Relaxed point defects in CdZn4Te4S (Imm2)

Each is one defect in a periodic cell, named by the atoms that it adds and removes. Nearby atoms may have rearranged, and its site needn't be the most stable one. Unless it was free, the lattice is the bulk crystal's, which may come from another functional.

In in place of one Zn atom (Cd5InS5Te20Zn19, charge +1), loosely relaxed in r2SCAN+rVV10:
50
Lattice="-8.5519 0 6.0392 2.138 10.5951 3.0196 -4.276 0 -12.0785" pbc="T T T"
Te -4.28 2.051 -10.221
Zn -6.468 1.956 -8.717
S -10.692 0.006 -7.484
Te -6.396 4.152 -7.251
Te -2.133 8.468 -7.224
Cd -4.28 0.007 -6.067
Zn -8.504 4.324 -5.689
Zn -4.259 4.328 -5.723
Zn -4.291 8.655 -5.737
S -4.29 10.594 -4.455
Te -4.297 2.151 -4.253
Te -8.552 2.146 -4.241
Te -8.545 6.467 -4.219
Te -4.282 6.474 -4.24
Cd -6.421 10.587 -3.025
Zn -2.153 1.926 -2.774
Zn -10.642 1.957 -2.686
Zn -6.42 1.959 -2.717
Zn -10.631 6.308 -2.656
Zn -6.404 6.313 -2.702
Zn -2.138 6.363 -2.748
S -2.145 0.019 -1.454
S -10.682 0.004 -1.431
S -6.42 0.012 -1.446
Te -2.232 4.16 -1.291
Te -10.688 4.145 -1.213
Te -6.426 4.154 -1.227
Te -6.412 8.464 -1.212
Te -2.143 8.477 -1.216
Cd -8.545 0.002 -0.011
Cd -4.289 -0.001 -0.03
Zn -8.546 4.323 0.3
Zn -4.326 4.335 0.326
In -0.01 4.325 0.316
Zn -8.533 8.663 0.306
Zn -4.281 8.675 0.291
Zn 0.002 8.7 0.253
Te -8.558 2.157 1.795
Te -4.268 2.154 1.782
Te -8.548 6.463 1.798
Te -4.262 6.479 1.798
Te 0.011 6.569 1.898
Zn -6.419 1.903 3.266
Zn -6.41 6.35 3.293
Zn -2.182 6.315 3.377
Te -6.305 4.147 4.745
Te -6.401 8.465 4.831
Te -2.148 8.484 4.832
Zn -4.274 8.647 6.353
Cd -6.419 10.536 9.005

In in place of one Zn atom (Cd10InS10Te40Zn39, charge -1), relaxed in r2SCAN+rVV10:
100
Lattice="2.138 -10.5951 9.0589 8.5519 0 -12.0785 6.4139 10.5951 9.0589" pbc="T T T"
S 6.379 0.027 -7.512
S 10.704 0.014 -7.48
Te 10.701 4.128 -7.189
Cd 8.539 0.102 -6.113
Zn 8.532 -4.354 -5.834
Te 8.369 -2.145 -4.488
Te 8.571 -6.413 -4.213
Te 8.572 2.135 -4.177
Te 12.833 6.482 -4.224
Zn 6.348 -1.904 -2.78
Zn 10.713 -6.365 -2.715
Zn 6.388 1.977 -2.714
Zn 10.787 2.103 -2.713
Zn 10.69 6.379 -2.703
In 9.554 -1.812 -1.857
S 2.068 0.001 -1.451
S 6.26 0.036 -1.464
S 10.904 0.398 -1.255
Te 10.68 -8.498 -1.189
Te 6.451 -4.087 -1.212
Te 6.399 4.159 -1.208
Te 10.67 4.259 -1.216
Te 14.953 8.445 -1.201
Te 10.756 -4.349 -1.094
Cd 4.183 0.025 0
Cd 8.444 -0.041 0.006
Cd 13.009 0.083 0.021
Zn 8.526 -8.608 0.306
Zn 4.3 -4.273 0.294
Zn 8.539 4.292 0.311
Zn 12.811 4.285 0.283
Zn 12.804 8.657 0.298
Zn 8.58 -4.33 0.386
Zn 12.902 -4.327 0.387
Te 4.285 -6.424 1.794
Te 4.267 -2.121 1.819
Te 12.803 -2.108 1.798
Te 8.52 2.128 1.809
Te 4.269 2.157 1.828
Te 12.789 6.437 1.752
Te 8.541 6.463 1.787
Te 8.531 -6.472 1.88
Te 8.507 -2.172 1.924
Te 12.855 2.19 1.869
Zn 2.121 -1.949 3.34
Zn 10.671 -1.939 3.34
Zn 14.926 -1.935 3.318
Zn 2.14 1.971 3.342
Zn 10.673 1.96 3.303
Zn 6.414 6.311 3.309
Zn 10.679 6.299 3.303
Zn 6.385 -6.276 3.372
Zn 10.687 -6.304 3.384
Zn 6.372 -1.965 3.403
Zn 6.401 1.957 3.354
Zn 14.979 2.002 3.356
S 6.363 0.009 4.636
S 10.664 0.022 4.6
S 14.941 0.021 4.588
Te 6.392 -8.454 4.825
Te 2.163 -4.145 4.829
Te 10.69 -4.128 4.844
Te 6.427 4.177 4.819
Te 10.69 4.162 4.813
Te 10.606 8.455 4.803
Te 6.365 -4.151 4.893
Cd 8.517 -0.006 6.03
Cd 17.057 -0.023 6.036
Cd 12.801 0.061 6.013
Cd 4.245 -0.114 6.142
Zn 4.267 -8.629 6.35
Zn 8.562 4.323 6.343
Zn 12.825 4.371 6.34
Zn 8.498 8.644 6.338
Zn 8.544 -4.281 6.358
Zn 4.311 4.321 6.363
Zn 4.265 -4.185 6.474
Te 4.282 -6.449 7.848
Te 12.799 -2.062 7.845
Te 4.328 2.166 7.812
Te 8.566 2.158 7.829
Te 12.826 2.202 7.829
Te 8.501 -2.13 7.853
Te 8.552 6.464 7.856
Te 4.017 -2.126 8.031
Zn 6.275 -1.949 9.292
Zn 10.697 1.985 9.348
Zn 6.404 -6.285 9.386
Zn 10.644 -1.937 9.352
Zn 6.428 1.964 9.351
Zn 6.415 6.288 9.378
S 6.506 -0.003 10.595
S 10.701 0.026 10.612
Te 6.415 -4.124 10.865
Te 6.423 4.14 10.872
Cd 8.588 0.014 12.064
Cd 12.821 0.01 12.062
Zn 8.57 4.32 12.386
Te 8.51 -2.128 13.879
Te 8.553 2.155 13.884

In in place of one Zn atom (Cd10InS10Te40Zn39, atomic moments summing to 0.6 μB), relaxed in r2SCAN+rVV10:
100
Lattice="2.138 -10.5951 9.0589 8.5519 0 -12.0785 6.4139 10.5951 9.0589" pbc="T T T"
S 6.391 0.015 -7.497
S 10.695 -0.001 -7.484
Te 10.714 4.113 -7.197
Cd 8.538 0.063 -6.094
Zn 8.525 -4.344 -5.778
Te 8.385 -2.142 -4.374
Te 8.564 -6.438 -4.213
Te 8.549 2.145 -4.215
Te 12.838 6.473 -4.217
Zn 10.705 -6.395 -2.713
Zn 6.362 -1.943 -2.711
Zn 6.405 1.97 -2.705
Zn 10.695 2.113 -2.708
Zn 10.692 6.375 -2.713
In 10.658 -1.896 -2.584
S 2.129 -0.007 -1.439
S 6.402 0.01 -1.442
Te 10.691 -8.529 -1.204
Te 6.424 -4.121 -1.197
S 10.698 0.359 -1.223
Te 6.411 4.159 -1.209
Te 10.679 4.26 -1.211
Te 14.975 8.426 -1.198
Te 10.706 -4.397 -1.065
Cd 4.264 0.009 -0.006
Cd 8.494 0.075 0.046
Cd 12.895 0.054 0.05
Zn 8.535 -8.635 0.29
Zn 4.279 -4.295 0.319
Zn 8.545 4.344 0.31
Zn 12.821 4.3 0.295
Zn 12.838 8.649 0.308
Zn 8.523 -4.335 0.37
Zn 12.885 -4.346 0.372
Te 8.545 -6.485 1.842
Te 4.276 -6.445 1.811
Te 4.276 -2.13 1.812
Te 8.552 -2.126 1.791
Te 12.822 -2.139 1.8
Te 4.276 2.149 1.813
Te 8.54 2.213 1.845
Te 12.804 6.442 1.782
Te 8.546 6.482 1.819
Te 12.845 2.186 1.853
Zn 6.407 -6.319 3.335
Zn 10.69 -6.288 3.349
Zn 2.142 -1.963 3.333
Zn 6.416 -1.945 3.321
Zn 10.681 -1.938 3.312
Zn 14.959 -1.95 3.322
Zn 2.142 1.957 3.33
Zn 6.408 1.991 3.334
Zn 10.689 1.98 3.329
Zn 14.978 1.978 3.343
Zn 6.412 6.306 3.338
Zn 10.687 6.299 3.33
S 6.433 0.021 4.574
S 10.688 0.015 4.582
S 14.964 0.007 4.587
Te 6.407 -8.465 4.841
Te 6.435 -4.157 4.796
Te 2.143 -4.149 4.836
Te 10.692 -4.122 4.821
Te 6.415 4.168 4.849
Te 10.702 4.164 4.839
Te 10.648 8.456 4.833
Cd 4.292 0.038 5.999
Cd 8.556 0.012 6.022
Cd 12.825 0.041 6.012
Zn 4.273 -8.65 6.347
Zn 4.304 -4.352 6.312
Zn 8.553 -4.294 6.341
Zn 4.297 4.309 6.39
Zn 8.566 4.31 6.355
Zn 12.838 4.332 6.359
Zn 8.527 8.632 6.357
Te 4.408 -2.154 7.737
Te 8.588 -2.132 7.838
Te 12.843 -2.075 7.848
Te 8.551 2.144 7.844
Te 12.818 2.172 7.84
Te 4.289 -6.462 7.85
Te 4.287 2.139 7.867
Te 8.554 6.451 7.862
Cd 6.405 10.544 9.042
Zn 6.42 -6.288 9.378
Zn 6.461 -1.953 9.357
Zn 10.709 -1.935 9.365
Zn 6.421 1.949 9.372
Zn 10.686 1.969 9.361
Zn 6.421 6.273 9.383
S 6.43 -0.007 10.636
S 10.693 0.018 10.634
Te 6.416 -4.137 10.868
Te 6.418 4.128 10.878
Cd 8.563 0.007 12.071
Cd 12.824 0.001 12.072
Zn 8.559 4.301 12.397
Te 8.537 -2.128 13.888
Te 8.556 2.143 13.892

In in place of one Zn atom (Cd5InS5Te20Zn19, charge +1), loosely relaxed in HSE06:
50
Lattice="-8.5519 0 6.0392 2.138 10.5951 3.0196 -4.276 0 -12.0785" pbc="T T T"
Te -4.295 2.136 -10.254
Zn -6.44 1.965 -8.754
S -10.692 0.011 -7.472
S -6.433 0.006 -7.482
Te -6.431 4.136 -7.238
Te -2.156 8.452 -7.247
Cd -4.292 0.067 -6.089
Cd -12.791 0.008 -6.016
Cd -8.554 0.002 -6.041
Zn -8.571 4.294 -5.716
Zn -4.286 4.302 -5.738
Zn -4.279 8.645 -5.731
Te -4.288 6.448 -4.258
Te -8.569 2.131 -4.236
Te -4.289 2.141 -4.236
Te -8.545 6.443 -4.24
Zn -2.14 6.243 -2.774
Zn -10.705 1.97 -2.72
Zn -6.435 1.971 -2.732
Zn -2.142 2.002 -2.75
Zn -10.631 6.282 -2.666
Zn -6.401 6.284 -2.716
S -10.711 0.006 -1.445
S -6.435 0.017 -1.438
S -2.155 0.071 -1.384
Te -2.275 8.449 -1.296
Te -10.694 4.136 -1.2
Te -6.417 4.147 -1.222
Te -2.154 4.156 -1.218
Te -6.44 8.445 -1.219
Cd -4.343 0.019 0.031
Cd -8.583 0.065 -0.041
Zn -0.016 4.248 0.28
Zn -8.541 4.3 0.302
Zn -4.292 4.305 0.296
Zn -8.575 8.649 0.294
In -0.021 8.597 0.266
Zn -4.36 8.65 0.342
Te -8.545 2.144 1.809
Te -4.285 2.16 1.808
Te -4.285 6.448 1.79
Te -8.555 6.454 1.78
Te -0.012 6.327 1.89
Zn -6.405 1.964 3.322
Zn -6.434 6.235 3.288
Zn -2.212 6.281 3.378
Te -6.308 8.448 4.747
Te -6.419 4.145 4.829
Te -2.143 8.453 4.831
Zn -4.232 8.642 6.391

In in place of one Zn atom (Cd5InS5Te20Zn19, atomic moments summing to 0.7 μB), relaxed in HSE06:
50
Lattice="-8.5519 0 6.0392 2.138 10.5951 3.0196 -4.276 0 -12.0785" pbc="T T T"
Te -4.272 2.098 -10.223
Zn -6.456 1.966 -8.777
S -6.454 0.005 -7.514
Te -2.149 8.422 -7.267
Te -6.464 4.112 -7.228
Cd -4.313 0.059 -6.1
Zn -4.298 4.291 -5.762
Zn -4.278 8.643 -5.765
Zn -8.591 4.282 -5.703
S -8.548 10.577 -4.464
Te -4.306 6.44 -4.298
Te -8.574 2.117 -4.229
Te -4.275 2.151 -4.244
Te -8.564 6.439 -4.241
Cd -10.642 10.593 -2.991
Cd -6.417 10.582 -3.031
Zn -2.17 6.312 -2.786
Zn -10.692 1.959 -2.684
Zn -6.421 1.973 -2.744
Zn -2.129 2.085 -2.731
Zn -10.654 6.227 -2.662
Zn -6.409 6.293 -2.738
S -6.421 0.018 -1.465
S -2.135 0.306 -1.257
Te -2.314 8.478 -1.35
Te -10.659 4.109 -1.158
Te -6.413 4.153 -1.239
Te -2.142 4.236 -1.23
Te -6.468 8.443 -1.219
Cd -8.554 0.019 -0.038
Cd -4.333 0.041 0.024
Zn -0.023 4.2 0.302
Zn -8.51 4.291 0.332
Zn -4.277 4.321 0.274
Zn -8.593 8.635 0.304
Zn -4.346 8.654 0.296
In -0.054 8.675 0.401
S -8.566 10.583 1.59
Te -8.533 2.125 1.811
Te -4.309 2.185 1.807
Te -8.547 6.448 1.799
Te -4.267 6.45 1.772
Te 0.002 6.21 1.931
Zn -6.41 1.952 3.341
Zn -6.399 6.246 3.293
Zn -2.188 6.243 3.362
Te -6.311 8.433 4.726
Te -6.434 4.137 4.832
Te -2.13 8.446 4.796
Zn -4.247 8.627 6.33

In in place of one Zn atom (Cd5InS5Te20Zn19, charge -1), loosely relaxed in HSE06:
50
Lattice="-8.5519 0 6.0392 2.138 10.5951 3.0196 -4.276 0 -12.0785" pbc="T T T"
Te -4.194 2.123 -10.236
Zn -6.411 1.942 -8.85
S -6.415 0.009 -7.544
Te -6.444 4.08 -7.273
Te -2.17 8.451 -7.297
Cd -12.642 0.031 -6.062
Cd -4.273 0.083 -6.128
Zn -4.301 4.219 -5.769
Zn -4.3 8.627 -5.768
Zn -8.577 4.287 -5.74
S -8.45 10.583 -4.522
Te -8.533 2.124 -4.266
Te -4.269 6.395 -4.336
Te -4.236 2.113 -4.203
Te -8.553 6.418 -4.244
Cd -6.364 10.572 -3.056
Zn -2.102 6.278 -2.859
Zn -6.379 6.294 -2.78
Zn -6.421 1.947 -2.725
Zn -10.627 1.973 -2.69
Zn -2.022 2.089 -2.73
Zn -10.619 6.224 -2.645
S -6.566 0.003 -1.464
Te -2.327 8.456 -1.481
S -1.919 0.355 -1.285
Te -6.361 4.167 -1.262
Te -6.5 8.433 -1.254
Te -2.098 4.267 -1.236
Te -10.633 4.105 -1.143
Zn -4.352 8.663 0.227
Zn 0.049 4.214 0.262
Zn -8.455 4.308 0.31
Zn -4.237 4.356 0.287
Zn -8.628 8.634 0.288
In -1.113 8.743 1.102
S -8.546 10.588 1.562
Te -4.261 2.143 1.72
Te -8.474 2.138 1.755
Te -8.464 6.456 1.776
Te -4.24 6.488 1.799
Te 0.103 6.248 1.861
Cd -2.239 10.525 3.008
Cd -6.469 10.46 3.098
Zn -6.356 1.966 3.289
Zn -2.081 6.249 3.346
Zn -6.357 6.442 3.405
Te -6.385 4.164 4.762
Te -2.209 8.39 4.9
Te -6.676 8.455 5.005
Zn -4.425 8.604 6.29

One interstitial Cu atom (Cd5CuS5Te20Zn20), relaxed in r2SCAN+rVV10 with the lattice free:
51
Lattice="8.576 0.0173 6.0471 6.4356 10.6324 -2.9983 0.0028 21.2793 0.0567" pbc="T T T"
Zn 6.438 14.934 -2.661
Zn 6.397 19.237 -2.658
Zn 6.443 27.607 -2.653
Zn 6.412 23.13 -2.63
S 6.316 21.172 -1.384
Te 6.454 8.472 -1.198
Te 6.427 12.771 -1.161
Te 6.435 17.071 -1.148
Te 6.39 25.461 -1.125
Cd 8.577 21.575 -0.153
Cd 4.219 21.217 0.064
Zn 4.326 8.609 0.33
Zn 8.573 8.687 0.339
Zn 4.269 16.982 0.34
Zn 4.239 4.286 0.411
Zn 4.304 12.509 0.36
Zn 8.576 12.617 0.358
Zn 8.567 17.033 0.404
Zn 8.573 25.624 0.474
Cu 2.136 13.35 1.45
S 4.4 10.548 1.604
S 8.596 10.646 1.617
S 12.872 10.608 1.612
Te 8.572 19.292 1.744
Te 4.284 2.098 1.837
Te 4.28 6.447 1.865
Te 8.576 6.504 1.865
Te 4.319 14.828 1.872
Te 8.565 14.831 1.857
Te 12.863 14.799 1.876
Te 4.283 19.104 1.896
Te 12.846 19.104 1.872
Te 12.865 23.4 1.894
Te 12.873 27.773 1.879
Te 8.572 23.463 1.974
Cd 10.739 10.561 3.018
Cd 6.487 10.604 3.065
Cd 14.998 10.65 3.051
Zn 6.486 19.329 3.329
Zn 10.661 19.342 3.333
Zn 6.407 1.963 3.391
Zn 6.424 6.313 3.373
Zn 10.738 6.338 3.372
Zn 6.483 14.953 3.448
Zn 10.713 14.987 3.367
Zn 10.731 23.25 3.442
S 10.687 21.272 4.665
Te 10.715 12.773 4.821
Te 10.733 4.174 4.866
Te 10.72 8.484 4.9
Te 10.706 17.137 4.861

One interstitial Ni atom (Cd8NiS8Te32Zn32), relaxed in r2SCAN+rVV10 with the lattice free:
81
Lattice="-8.5438 -0.0133 -6.0431 -8.5438 0.0133 6.0431 0 21.2023 -18.0826" pbc="T T T"
Te -8.552 19.064 -22.292
Zn -6.407 19.249 -20.787
Zn -10.684 19.257 -20.772
Zn -8.543 16.899 -17.754
Te -8.556 14.728 -16.297
Te -8.543 19.069 -16.253
Te -4.271 19.069 -16.253
Te -12.805 19.077 -16.249
Zn -6.407 14.878 -14.792
Zn -6.407 19.334 -14.752
Zn -10.653 14.946 -14.722
Zn -10.673 19.27 -14.729
Te -10.688 12.725 -13.306
Te -6.407 12.725 -13.284
Te -6.407 17.045 -13.321
Te -14.95 17.084 -13.226
Te -10.66 17.077 -13.219
Te -2.153 17.077 -13.219
Zn -8.539 8.613 -11.775
Zn -8.555 12.501 -11.793
Zn -4.258 12.501 -11.793
Zn -12.819 12.555 -11.779
Zn -12.814 16.913 -11.711
Zn -8.524 16.915 -11.693
Zn -4.289 16.915 -11.693
Ni -6.407 15.783 -11.077
S -12.818 10.599 -10.505
S -8.54 10.565 -10.501
S -4.274 10.565 -10.501
Te -8.543 6.434 -10.261
Te -12.801 14.741 -10.254
Te -8.575 14.672 -10.256
Te -4.238 14.672 -10.256
Cd -14.95 10.603 -9.065
Cd -10.679 10.593 -9.081
Cd -6.407 10.627 -9.065
Cd -2.134 10.593 -9.081
Zn -10.68 6.291 -8.737
Zn -6.407 6.301 -8.736
Zn -10.704 14.959 -8.679
Zn -6.407 14.978 -8.721
Te -14.95 8.453 -7.253
Te -6.407 8.475 -7.252
Te -10.669 12.738 -7.263
Te -6.407 12.784 -7.258
Te -10.679 4.143 -7.237
Te -6.407 4.153 -7.235
Te -10.679 8.462 -7.249
Te -2.134 8.462 -7.249
Cd -8.554 0.003 -6.023
Zn -12.815 4.298 -5.712
Zn -8.544 4.312 -5.713
Zn -4.269 4.312 -5.713
Zn -12.818 8.626 -5.732
Zn -8.541 8.653 -5.732
Zn -4.272 8.653 -5.732
Zn -8.538 12.568 -5.736
S -8.539 10.612 -4.462
Te -12.816 2.134 -4.216
Te -8.542 2.15 -4.214
Te -4.271 2.15 -4.214
Te -12.814 6.448 -4.218
Te -8.543 6.464 -4.222
Te -4.27 6.464 -4.222
Zn -14.95 1.975 -2.693
Zn -10.679 1.965 -2.698
Zn -6.407 1.962 -2.696
Zn -2.135 1.965 -2.698
Zn -10.677 6.304 -2.694
Zn -6.407 6.299 -2.699
S -14.95 0.027 -1.402
S -10.678 0.011 -1.42
S -6.407 0.005 -1.427
S -2.135 0.011 -1.42
Te -10.678 4.156 -1.194
Te -6.407 4.154 -1.195
Cd -12.803 0.016 0.021
Cd -8.539 0.006 0.005
Cd -4.274 0.006 0.005
Zn -8.542 4.311 0.331
Te -8.541 2.147 1.827

One interstitial Ag atom (AgCd8S8Te32Zn32, net moment 0.8 μB), relaxed in r2SCAN+rVV10 with the lattice free:
81
Lattice="-8.5801 -0.0122 -6.0587 -8.5801 0.0122 6.0587 0 21.2334 -18.1334" pbc="T T T"
Te -8.574 19.122 -22.373
Zn -10.72 19.292 -20.859
Zn -6.434 19.315 -20.86
Zn -8.596 16.947 -17.794
Te -8.593 14.786 -16.313
Te -12.875 19.134 -16.314
Te -8.58 19.112 -16.304
Te -4.289 19.112 -16.304
Zn -6.434 14.943 -14.819
Zn -10.729 19.304 -14.8
Zn -6.434 19.293 -14.786
Zn -10.672 14.946 -14.722
Te -6.434 12.715 -13.409
Te -10.752 12.73 -13.319
Te -10.725 17.122 -13.273
Te -6.434 17.083 -13.29
Te -2.144 17.122 -13.273
Te -15.014 17.162 -13.242
Zn -8.617 8.572 -11.813
Zn -8.641 12.466 -11.822
Zn -4.228 12.466 -11.822
Zn -8.573 16.995 -11.763
Zn -4.295 16.995 -11.763
Zn -12.87 12.587 -11.742
Zn -12.853 16.959 -11.735
S -8.697 10.508 -10.541
S -4.171 10.508 -10.541
S -12.884 10.591 -10.54
Ag -6.434 13.083 -10.472
Te -8.573 6.402 -10.299
Te -12.856 14.798 -10.254
Te -8.657 14.855 -10.249
Te -4.212 14.855 -10.249
Cd -6.434 10.643 -9.155
Cd -15.014 10.521 -9.129
Cd -10.78 10.562 -9.082
Cd -2.089 10.562 -9.082
Zn -10.726 6.27 -8.797
Zn -6.434 6.306 -8.766
Zn -10.776 14.958 -8.663
Zn -6.434 15.041 -8.636
Te -10.726 4.136 -7.269
Te -6.434 4.149 -7.268
Te -10.713 8.42 -7.283
Te -2.155 8.42 -7.283
Te -6.434 8.508 -7.309
Te -10.697 12.742 -7.26
Te -15.014 8.448 -7.241
Te -6.434 12.81 -7.169
Cd -8.581 0.023 -6.078
Zn -12.874 4.279 -5.751
Zn -12.831 8.584 -5.754
Zn -8.573 8.652 -5.776
Zn -4.296 8.652 -5.776
Zn -8.579 4.315 -5.748
Zn -4.289 4.315 -5.748
Zn -8.579 12.599 -5.683
S -8.565 10.603 -4.481
Te -12.869 2.127 -4.236
Te -8.582 2.151 -4.243
Te -4.287 2.151 -4.243
Te -12.875 6.414 -4.24
Te -8.57 6.467 -4.248
Te -4.298 6.467 -4.248
Zn -15.014 1.967 -2.72
Zn -10.722 1.962 -2.721
Zn -6.434 1.97 -2.732
Zn -2.147 1.962 -2.721
Zn -10.723 6.282 -2.739
Zn -6.434 6.311 -2.709
S -15.014 0.007 -1.44
S -10.72 0.006 -1.44
S -6.434 0.022 -1.439
S -2.149 0.006 -1.44
Te -10.722 4.148 -1.21
Te -6.434 4.15 -1.218
Cd -12.868 0.035 -0.02
Cd -8.578 0.012 -0.012
Cd -4.291 0.012 -0.012
Zn -8.574 4.291 0.308
Te -8.579 2.139 1.823

One interstitial Li atom (Cd8LiS8Te32Zn32), relaxed in r2SCAN+rVV10 with the lattice free:
81
Lattice="-8.5811 0 -6.0651 -8.5811 0 6.0651 0 21.2064 18.1953" pbc="T T T"
Zn -10.757 2.023 -2.759
Zn -6.397 2.023 -2.759
Zn -8.577 4.322 0.297
Te -12.849 2.137 1.789
Te -4.304 2.137 1.789
Te -8.577 6.462 1.811
Te -8.577 2.191 1.853
Zn -10.733 1.967 3.341
Zn -6.42 1.967 3.341
Zn -10.724 6.316 3.33
Zn -6.429 6.316 3.33
Te -15.01 4.167 4.847
Te -10.742 4.165 4.836
Te -6.411 4.165 4.836
Te -2.143 4.167 4.847
Te -10.721 8.469 4.841
Te -6.432 8.469 4.841
Zn -8.577 4.407 6.286
Zn -12.87 4.32 6.38
Zn -4.283 4.32 6.38
Zn -12.866 8.651 6.354
Zn -8.577 8.656 6.355
Zn -4.287 8.651 6.354
Zn -8.577 12.552 6.358
S -12.867 10.6 7.639
S -8.577 10.602 7.641
S -4.286 10.6 7.639
Te -8.577 2.203 7.818
Te -12.867 6.466 7.876
Te -8.577 6.47 7.882
Te -4.286 6.466 7.876
Te -8.577 14.738 7.876
Cd -15.011 10.6 9.063
Cd -10.723 10.6 9.063
Cd -6.43 10.6 9.063
Cd -2.142 10.6 9.063
Zn -10.727 6.314 9.4
Zn -6.426 6.314 9.4
Zn -10.724 14.884 9.395
Zn -6.429 14.884 9.395
Te -10.721 8.469 10.907
Te -6.432 8.469 10.907
Te -15.013 12.731 10.907
Te -10.721 12.731 10.906
Te -6.432 12.731 10.906
Te -2.14 12.731 10.907
Te -10.742 17.035 10.902
Te -6.411 17.035 10.902
Zn -8.577 8.648 12.423
Zn -12.866 12.549 12.419
Zn -8.577 12.544 12.421
Zn -4.287 12.549 12.419
Zn -8.577 16.794 12.351
Zn -12.87 16.88 12.445
Zn -4.283 16.88 12.445
S -8.577 10.598 13.706
Te -12.867 14.734 13.941
Te -8.577 14.73 13.947
Te -4.286 14.734 13.941
Te -8.577 18.997 13.883
Te -12.885 19.063 13.92
Te -4.268 19.063 13.92
Zn -10.757 19.177 15.436
Zn -6.396 19.177 15.436
Li -8.577 21.203 15.419
Zn -10.727 14.887 15.465
Zn -6.426 14.887 15.465
Zn -15.001 19.233 15.471
Zn -2.152 19.233 15.471
S -14.992 21.203 16.72
S -10.64 21.203 16.687
S -6.513 21.203 16.687
S -2.161 21.203 16.72
Te -10.724 17.033 16.977
Te -6.429 17.033 16.977
Cd -12.852 21.203 18.13
Cd -4.301 21.203 18.13
Cd -8.577 21.203 18.342
Zn -8.577 16.878 18.493
Te -8.577 19.009 20.048
Cd -8.577 21.203 24.166

One interstitial C atom (CCd8S8Te32Zn32, net moment 2 μB), relaxed in r2SCAN+rVV10 with the lattice free:
81
Lattice="-8.5823 0.051 -6.045 -8.5719 0.0624 6.0303 -0.1562 21.2913 -18.0931" pbc="T T T"
Zn -10.912 19.417 -20.835
Zn -6.619 19.373 -20.825
S -15.181 21.381 -19.565
Cd -8.762 21.298 -18.147
Zn -8.771 17.017 -17.792
Te -8.759 14.862 -16.298
Te -13.055 19.246 -16.31
Te -8.767 19.185 -16.299
Te -4.47 19.177 -16.307
Te -0.183 19.206 -16.298
Zn -10.937 15.101 -14.833
Zn -10.914 19.419 -14.791
Zn -6.614 19.372 -14.799
Zn -6.639 14.959 -14.721
Te -10.987 12.94 -13.357
Te -15.2 17.244 -13.28
Te -10.928 17.225 -13.292
Te -6.632 17.178 -13.3
Te -2.338 17.191 -13.261
Te -6.718 12.811 -13.181
Zn -8.504 8.346 -11.936
Zn -13.092 12.731 -11.793
Zn -4.5 17.039 -11.775
Zn -13.064 17.053 -11.75
Zn -8.777 17.127 -11.782
Zn -4.513 12.667 -11.74
Zn -8.972 12.837 -11.698
S -4.232 10.664 -10.538
S -13.076 10.759 -10.531
C -9.224 11.284 -10.498
S -8.116 10.052 -10.38
Te -8.562 6.339 -10.269
Te -4.506 14.89 -10.282
Te -8.796 15.022 -10.252
Te -13.074 14.899 -10.243
Cd -10.949 10.942 -9.123
Cd -2.138 10.692 -9.039
Cd -15.157 10.784 -9.028
Cd -6.107 10.643 -8.851
Zn -6.4 6.33 -8.77
Zn -6.634 15.063 -8.763
Zn -10.71 6.407 -8.738
Zn -10.926 15.107 -8.726
Te -14.932 8.524 -7.359
Te -10.707 8.662 -7.375
Te -10.722 4.236 -7.263
Te -6.432 4.181 -7.262
Te -6.644 12.874 -7.284
Te -6.398 8.441 -7.182
Te -2.149 8.532 -7.217
Te -10.939 12.963 -7.198
Zn -4.273 4.315 -5.764
Zn -12.871 4.405 -5.754
Zn -12.813 8.761 -5.795
Zn -8.616 8.754 -5.783
Zn -8.581 4.391 -5.742
Zn -8.772 12.681 -5.739
Zn -4.288 8.69 -5.65
S -8.645 10.71 -4.498
Te -12.882 2.232 -4.264
Te -8.579 2.218 -4.257
Te -4.293 2.163 -4.252
Te -12.842 6.575 -4.269
Te -8.592 6.556 -4.259
Te -4.239 6.451 -4.249
Zn -10.733 2.039 -2.76
Zn -6.411 6.311 -2.794
Zn -15.017 2.049 -2.741
Zn -6.438 1.992 -2.74
Zn -2.16 1.985 -2.727
Zn -10.722 6.424 -2.708
S -6.453 0.04 -1.46
S -2.17 0.025 -1.454
S -10.746 0.087 -1.475
Te -10.713 4.23 -1.256
Te -6.426 4.187 -1.245
Cd -4.313 0.029 -0.031
Cd -0.018 0.037 -0.044
Cd -12.885 0.086 -0.045
Zn -8.573 4.248 0.272
Te -8.583 2.124 1.792
